Relaxed structures: Hf3Cr on amorphous HfSiO4

The learned potential PET-MAD made the oxide and the electrode by melting and quenching. DFT then relaxed the atoms toward forces of 0.1 eV/Å.

A periodic stack of oxide and electrode (Cr15Hf65O76Si19), relaxed in r2SCAN:
175
Lattice="10.5 0 0 0 10.5 0 0 0 25.7983" pbc="T T T"
O 5.551 3.481 0.052
Si 3.942 3.732 0.113
Si 6.534 6.358 0.069
O 7.561 5.087 0.235
O 3.366 5.269 0.155
O 3.475 8.02 0.179
Si 7.163 3.514 0.292
O 7.247 7.76 0.254
Si 3.041 9.572 0.372
O 0.347 5.974 0.706
Si 0.019 10.066 0.892
O 6.716 10.466 0.868
Si 3.782 6.615 0.975
O 5.359 6.36 1.217
O 9.619 8.825 1.246
O 1.63 9.722 1.267
O 4.027 10.394 1.376
O 3.582 3.03 1.543
O 7.798 2.866 1.616
O 0.411 3.386 1.748
Hf 7.762 8.698 1.937
Si 5.531 0.018 2.038
O 10.404 0.785 1.964
O 2.91 6.687 2.32
Hf 0.625 5.128 2.511
Hf 9.41 2.506 2.693
O 5.788 9.119 2.873
O 5.609 1.278 3.006
O 7.775 7.045 3.01
Hf 1.659 0.544 3.123
Si 3.512 3.217 3.141
O 8.293 10.156 3.331
O 2.384 4.352 3.406
O 3.113 1.783 3.783
O 9.59 4.308 3.766
O 4.768 3.628 4.111
O 0.415 1.752 4.249
Hf 3.206 6.142 4.253
O 1.133 6.343 4.294
O 5.168 6.49 4.272
O 1.476 9.666 4.316
O 8.325 2.064 4.444
Si 7.958 6.956 4.583
Si 8.14 0.409 4.729
O 9.452 7.385 4.911
Hf 5.134 1.533 4.976
Hf 5.272 8.546 4.954
O 4.104 10.277 5.08
O 7.531 5.529 5.291
O 6.654 0.22 5.359
O 3.347 7.853 5.383
O 7.163 8.054 5.486
Si 0.226 6.717 5.577
O 9.424 0.11 5.715
Hf 8.671 3.814 5.683
Si 0.074 1.27 5.784
Hf 5.521 4.895 5.78
O 6.64 3.087 6.04
O 3.487 5.272 6.136
Hf 2.453 9.54 6.179
O 10.267 5.335 6.343
O 1.487 0.905 6.491
O 0.947 7.832 6.524
O 9.887 2.472 6.663
Hf 3.819 7.045 7.445
Hf 6.785 7.286 7.492
Cr 3.666 4.23 7.851
Hf 5.981 2.652 8.012
Hf 2.873 1.577 8.071
Cr 5.134 9.769 8.126
Hf 10.454 5.196 8.46
Hf 0.956 8.056 8.62
Hf 9.564 2.409 8.9
Cr 5.113 5.181 8.879
Cr 3.243 9.471 8.854
Cr 7.452 9.388 9.18
Hf 7.644 5.019 9.611
Cr 8.384 7.755 9.633
Cr 1.359 3.329 9.834
Hf 2.548 5.731 10.022
Hf 5.432 7.774 10.062
Hf 7.471 1.165 10.44
Hf 9.926 9.97 10.351
Hf 4.248 3.107 10.548
Hf 4.848 0.172 10.863
Hf 1.967 0.966 10.856
Cr 9.92 4.206 10.975
Hf 2.584 8.481 11.211
Hf 10.389 6.863 11.286
Hf 7.667 9.085 12.015
Hf 6.932 3.493 12.081
Hf 4.775 5.698 12.107
Hf 9.782 1.938 12.276
Hf 1.943 3.802 12.349
Hf 7.783 6.155 12.697
Hf 0.675 9.716 13.14
Cr 4.567 3.24 13.402
Hf 4.513 8.727 13.428
Hf 2.211 6.722 13.58
Hf 6.339 0.853 13.689
Hf 3.129 1.217 13.78
Hf 10.258 4.808 13.935
Cr 9.644 7.583 14.047
Cr 8.864 10.492 14.165
Hf 5.519 5.379 14.935
Hf 7.921 3.219 14.96
Hf 7.083 8.319 14.956
Hf 0.251 1.577 15.239
Hf 2.602 4.182 15.333
Cr 9.723 9.039 15.637
Hf 2.19 9.587 15.649
Cr 8.743 6.209 15.673
Cr 3.934 7.346 15.826
Hf 5.171 2.677 16.058
Hf 0.905 6.858 16.262
Hf 4.991 9.951 16.27
Hf 7.88 0.566 16.483
Hf 10.229 4.068 16.841
Cr 5.714 7.259 17.081
Hf 2.58 1.616 17.381
Hf 7.063 4.948 17.412
Hf 8.417 7.896 17.664
Hf 4.07 5.171 17.834
Hf 0.281 10.239 17.774
Hf 3.229 8.265 18.043
O 10.157 4.184 18.982
O 9.526 6.953 19.398
O 2.634 1.954 19.535
Hf 0.575 2.417 19.543
O 7.73 4.918 19.521
O 10.215 0.501 19.703
Si 9.266 5.295 19.728
O 4.018 4.215 19.819
O 6.132 2.472 20.539
O 7.7 0.311 20.555
Si 3.133 3.107 20.581
Hf 6.028 4.435 20.602
Si 9.212 0.727 20.984
Si 10.155 7.155 20.96
O 1.215 7.471 20.996
O 1.635 3.649 21.057
O 9.427 2.371 21.18
Si 6.468 1.11 21.324
O 9.822 5.552 21.256
O 5.134 0.29 21.661
O 9.221 8.148 21.793
O 5.011 5.529 21.929
O 3.668 2.627 22.043
O 7.417 4.359 22.19
O 9.833 0.094 22.309
O 6.843 7.381 22.392
O 2.445 9.674 22.355
O 7.307 1.497 22.727
Hf 2.376 7.601 22.652
Si 5.491 6.676 22.949
Hf 3.698 0.71 23.019
Hf 8.612 3.189 22.955
O 4.282 7.736 23.038
Si 8.183 7.963 23.077
O 1.567 1.561 23.184
Hf 1.827 3.569 23.186
O 1.87 5.695 23.401
Hf 0.799 10.237 23.55
O 10.369 4.068 23.797
O 7.823 9.366 23.811
O 8.94 6.859 24.001
O 0.954 8.081 23.993
O 5.202 0.613 24.33
O 5.802 6.135 24.443
Hf 7.053 0.498 24.613
O 3.164 3.112 24.648
Hf 0.169 6.131 24.578
O 2.707 10.304 24.794
O 7.811 2.587 24.873
O 10.273 0.122 25.218

A periodic stack of oxide and electrode (Cr15Hf65O76Si19), relaxed in r2SCAN:
175
Lattice="10.5 0 0 0 10.5 0 0 0 25.928" pbc="T T T"
Si 2.2 7.6 0.009
O 5.976 7.029 0.153
O 6.472 1.498 0.303
Hf 6.078 3.538 0.254
O 9.322 8.524 0.252
O 4.311 0.206 0.459
O 9.518 0.955 0.558
O 6.605 9.5 0.718
O 2.189 8.965 0.915
O 4.564 4.912 0.993
Si 5.746 0.307 1.194
O 2.452 6.565 1.394
Si 6.119 8.071 1.387
Hf 2.574 0.629 1.464
O 9.534 6.317 1.457
O 0.654 4.071 1.675
Hf 2.565 4.34 1.718
O 3.207 2.444 1.78
O 7.087 4.277 1.925
Si 9.719 1.016 2.183
O 4.731 8.316 2.157
O 7.293 7.598 2.337
Hf 9.09 8.233 2.543
O 0.81 0.773 2.56
Hf 9.437 4.411 2.642
O 8.964 10.178 2.707
O 5.702 0.45 2.784
O 9.21 2.431 2.764
Hf 2.799 7.953 2.834
O 3.034 10.016 3.315
O 0.811 8.137 3.38
Si 6.529 4.547 3.461
O 2.88 4.74 3.642
O 5.58 5.863 3.598
O 5.719 3.236 3.937
O 0.001 5.202 4.119
O 7.901 4.784 4.295
Hf 5.018 9.896 4.346
O 1.631 2.611 4.539
O 3.755 7.524 4.547
O 9.082 7.949 4.517
Hf 1.853 0.69 4.71
O 6.132 8.32 4.729
Si 5.291 6.938 4.784
Si 0.109 8.274 4.872
Si 2.522 3.881 4.95
O 3.786 0.929 5.307
O 0.422 9.772 5.402
O 6.243 0.408 5.635
Hf 5.438 2.291 5.641
Si 0.294 5.547 5.645
O 0.668 7.13 5.884
O 3.717 3.482 5.992
O 1.686 4.789 6.069
O 5.682 6.174 6.176
O 9.634 5.099 6.675
Hf 7.544 5.164 6.699
O 6.592 3.399 6.785
Hf 3.214 1.065 7.509
Hf 6.355 9.892 7.537
Hf 0.644 10.224 7.527
Hf 2.769 4.144 8.031
Hf 5.466 6.96 8.204
Hf 8.617 7.672 8.411
Cr 3.847 9.184 8.393
Hf 5.856 3.474 8.798
Hf 1.709 7.371 8.837
Hf 10.037 4.745 8.863
Hf 8.193 1.155 9.27
Cr 7.41 5.549 9.387
Hf 0.856 1.941 9.56
Cr 2.343 9.857 9.602
Hf 4.956 0.598 9.911
Cr 4.102 5.409 9.904
Hf 10.05 9.433 10.211
Cr 1.974 5.264 10.307
Hf 6.924 8.797 10.437
Cr 8.498 3.67 10.623
Hf 3.383 2.998 11.001
Hf 3.824 8.045 10.983
Hf 9.098 6.529 11.314
Hf 6.34 2.544 11.605
Cr 1.283 7.384 11.574
Hf 6.027 5.68 11.772
Hf 0.357 4.013 11.915
Hf 9.381 1.414 11.979
Hf 1.677 0.081 12.051
Hf 4.369 0.496 13.023
Hf 3.121 5.571 12.981
Hf 9.941 8.947 13.213
Hf 7.146 10.26 13.189
Hf 8.126 4.092 13.331
Cr 2.121 8.093 13.274
Hf 4.872 8.039 13.91
Hf 2.01 2.448 13.953
Hf 4.846 3.267 14.186
Hf 0.277 6.135 14.24
Hf 7.814 7.045 14.24
Hf 10.099 0.924 14.945
Cr 5.357 5.692 14.913
Hf 2.298 10.013 15.031
Hf 7.186 2.019 15.478
Cr 2.578 4.251 15.485
Cr 0.153 8.24 15.623
Cr 5.341 10.082 15.643
Hf 9.848 3.717 15.797
Cr 7.255 4.875 15.93
Hf 2.826 6.785 15.937
Hf 8.178 9.427 15.995
Cr 4.299 1.413 16.302
Hf 5.912 7.44 16.709
Hf 9.154 6.598 17.006
Hf 1.62 1.931 17.082
Hf 4.804 4.213 17.088
Cr 9.101 1.363 17.193
Hf 0.271 9.76 17.475
Hf 3.513 9.414 17.583
Hf 6.448 0.414 17.895
Hf 8.001 3.42 18.139
Si 4.04 1.932 18.496
O 4.622 3.503 19.131
O 2.482 1.99 19.262
O 3.672 9.127 19.69
O 5.023 1.133 19.841
O 7.472 3.041 20.262
O 2.217 6.667 20.377
Si 3.51 7.651 20.402
O 4.897 6.815 20.529
Hf 5.528 3.013 20.848
Hf 1.782 2.245 21.116
O 10.368 2.227 21.144
Hf 4.255 10.384 21.356
O 8.392 0.092 21.541
O 2.052 4.218 21.575
Si 1.651 5.777 21.633
Hf 8.53 2.041 21.716
O 6.02 9.493 21.652
O 2.167 0.301 21.77
O 7.091 5.88 21.756
O 3.873 2.323 21.905
O 0.1 6.08 21.855
Si 5.545 6.181 21.885
O 3.349 8.386 21.933
O 4.892 4.656 21.991
Si 7.52 9.465 22.29
O 6.386 1.851 22.45
O 8.347 8.103 22.45
Hf 8.817 6.177 22.701
O 8.792 3.968 22.901
O 2.59 6.136 22.97
O 5.036 7.084 23.162
O 1.873 2.319 23.433
Hf 3.663 3.776 23.446
Si 3.441 7.504 23.391
O 4.187 0.046 23.45
Hf 2.02 0.067 23.757
O 8.716 1.658 23.898
O 7.295 9.966 23.907
O 0.152 10.067 23.98
Hf 5.785 0.946 24.114
Si 8.934 3.217 24.338
O 2.517 8.591 24.282
O 4.769 2.577 24.638
O 5.285 4.912 24.603
O 8.943 6.288 24.666
Si 1.39 2.771 24.949
O 10.406 3.353 24.991
Hf 9.064 10.265 25.035
O 3.541 6.833 25.165
O 7.786 3.725 25.326
O 2.459 3.946 25.267
O 0.805 6.986 25.404
O 1.71 1.273 25.594
Si 4.832 5.981 25.713
Si 9.755 6.946 25.883

A periodic stack of oxide and electrode (Cr15Hf65O76Si19), relaxed in r2SCAN:
175
Lattice="10.5 0 0 0 10.5 0 0 0 26.5118" pbc="T T T"
O 1.635 5.532 0.015
Hf 1.799 9.48 0.011
O 9.782 3.806 0.208
O 4.327 10.1 0.186
Si 8.918 9.24 0.359
O 8.69 0.317 0.726
Hf 7.986 4.38 0.68
O 1.767 0.623 0.94
O 2.287 3.426 0.962
O 5.844 7.668 1.152
O 2.756 8.222 1.308
O 4.477 1.936 1.379
Hf 0.508 4.594 1.476
O 8.777 8.221 1.574
O 7.443 2.523 1.733
O 6.011 4.714 1.663
Si 7.901 0.98 1.978
Hf 4.979 9.428 2.017
O 9.062 5.301 2.144
O 6.553 0.075 2.217
Hf 2.378 1.913 2.345
O 0.872 6.544 2.522
Si 2.326 7.296 2.575
O 0.602 2.956 2.785
Hf 5.51 3.043 2.846
O 3.568 6.311 2.941
Hf 5.628 6.263 2.912
O 3.588 0.029 3.033
Hf 9.297 7.103 3.144
O 8.928 0.872 3.285
O 3.649 2.948 3.681
O 5.095 8.302 3.717
O 7.312 7.075 3.791
O 2.119 8.436 3.777
O 1.433 0.766 3.958
O 9.576 8.864 4.101
Si 2.483 10.032 4.148
O 6.002 4.634 4.188
O 6.469 2.264 4.386
Si 8.96 10.253 4.529
Hf 10.34 2.359 4.643
O 8.653 3.348 4.909
O 9.716 6.116 4.982
O 7.396 10.159 4.998
O 1.051 3.801 5.216
Si 7.089 3.807 5.274
Hf 6.422 8.363 5.313
O 3.083 9.743 5.6
O 9.792 0.543 5.678
Hf 3.186 7.516 5.752
Hf 2.972 3.252 5.891
O 2.91 5.41 5.975
Hf 6.2 1.089 6.138
O 7.416 5.236 6.1
Si 8.621 6.24 6.163
O 5.15 7.185 6.242
O 4.252 1.702 6.26
O 1.281 7.555 6.34
Hf 0.873 5.519 6.353
O 8.055 7.758 6.374
O 6.485 3.104 6.652
O 5.592 9.73 6.824
O 9.514 6.041 7.52
Hf 3.389 0.191 7.598
Hf 10.376 0.154 7.822
Hf 5.142 2.921 8.293
Hf 4.929 7.712 8.294
Hf 2.964 5.094 8.415
Hf 1.873 7.972 8.357
Hf 8.582 8.106 8.467
Hf 1.266 2.638 8.722
Hf 6.188 10.406 8.934
Hf 8.458 1.972 9.235
Hf 0.153 5.704 9.414
Hf 7.452 5.212 9.466
Cr 1.722 10.176 9.883
Cr 10.492 8.762 10.16
Hf 3.493 1.486 10.428
Cr 4.149 9.291 10.351
Cr 0.098 1.012 10.65
Hf 4.888 5.79 10.625
Cr 6.774 8.073 10.642
Cr 8.727 9.999 10.567
Cr 8.792 7.19 10.859
Hf 6.386 3.097 11.174
Hf 2.183 4.308 11.328
Hf 2.476 7.382 11.254
Hf 9.444 3.799 11.359
Hf 6.046 0.034 11.805
Hf 7.35 5.652 12.61
Hf 10.453 6.331 12.649
Hf 0.349 9.607 12.709
Hf 8.625 1.333 12.783
Hf 3.259 10.237 12.883
Hf 1.103 2.118 13.22
Hf 4.294 2.388 13.156
Hf 5.199 7.97 13.198
Hf 8.091 8.525 13.269
Hf 4.224 5.233 13.516
Hf 2.231 7.571 14.245
Hf 9.289 4.123 14.454
Hf 6.627 3.14 14.58
Hf 5.902 0.148 14.884
Hf 1.671 4.652 15.018
Cr 9.252 0.129 15.085
Cr 9.525 6.532 15.245
Cr 10.172 8.493 15.376
Hf 1.741 10.068 15.521
Hf 6.589 6.247 15.632
Hf 3.139 2.053 15.849
Cr 7.694 8.82 15.763
Cr 4.485 4.311 16.13
Cr 3.754 6.105 16.072
Cr 7.983 1.381 16.329
Hf 0.185 2.368 16.253
Hf 4.421 8.504 16.35
Cr 10.246 5.191 17.06
Hf 1.296 7.21 17.148
Hf 5.751 2.188 17.204
Hf 9.955 10.078 17.495
Hf 8.234 3.83 17.567
Hf 2.323 4.184 17.874
Hf 8.665 7.267 17.852
Hf 6.968 9.922 17.858
Si 10.123 5.006 19.453
O 7.838 6.993 19.687
O 8.765 3.873 19.786
O 1.058 4.086 19.765
O 7.127 9.71 20.012
O 3.382 3.478 20.395
O 6.271 3.627 20.765
O 7.953 1.63 20.851
O 5.339 0.806 20.994
Si 7.836 3.246 20.958
Si 2.126 4.353 20.951
O 10.116 5.649 21.046
Si 6.918 0.422 21.068
O 2.591 5.902 21.096
Hf 7.631 8.093 21.208
Hf 4.791 2.64 21.515
O 2.721 8.489 21.975
O 9.312 7.871 22.181
O 1.544 3.774 22.338
O 6.143 7.431 22.316
Si 10.049 6.457 22.45
Si 2.536 6.927 22.364
O 8.212 3.668 22.475
O 7.39 10.151 22.451
O 2.755 1.53 22.739
O 1.062 6.681 23.044
Hf 3.144 10.072 23.079
O 4.026 3.636 23.19
O 6.014 1.955 23.288
O 3.819 6.538 23.331
Si 2.49 3.017 23.415
Si 5.427 6.664 23.525
O 6.237 5.178 23.558
O 9.051 5.747 23.606
Si 7.864 4.657 23.707
O 4.934 9.853 23.813
Hf 6.531 0.244 24.185
O 2.177 9.681 24.621
Hf 5.378 3.322 24.768
O 1.905 3.467 24.831
O 5.689 7.342 24.977
O 7.494 3.805 25.08
O 3.918 1.896 25.25
O 4.158 4.518 25.8
O 6.198 1.414 25.89
O 7.571 8.892 25.875
Si 2.574 4.291 26.098
Si 6.695 7.471 26.243
O 10.382 9.095 26.233
O 7.627 6.19 26.357
Si 4.651 1.169 26.47
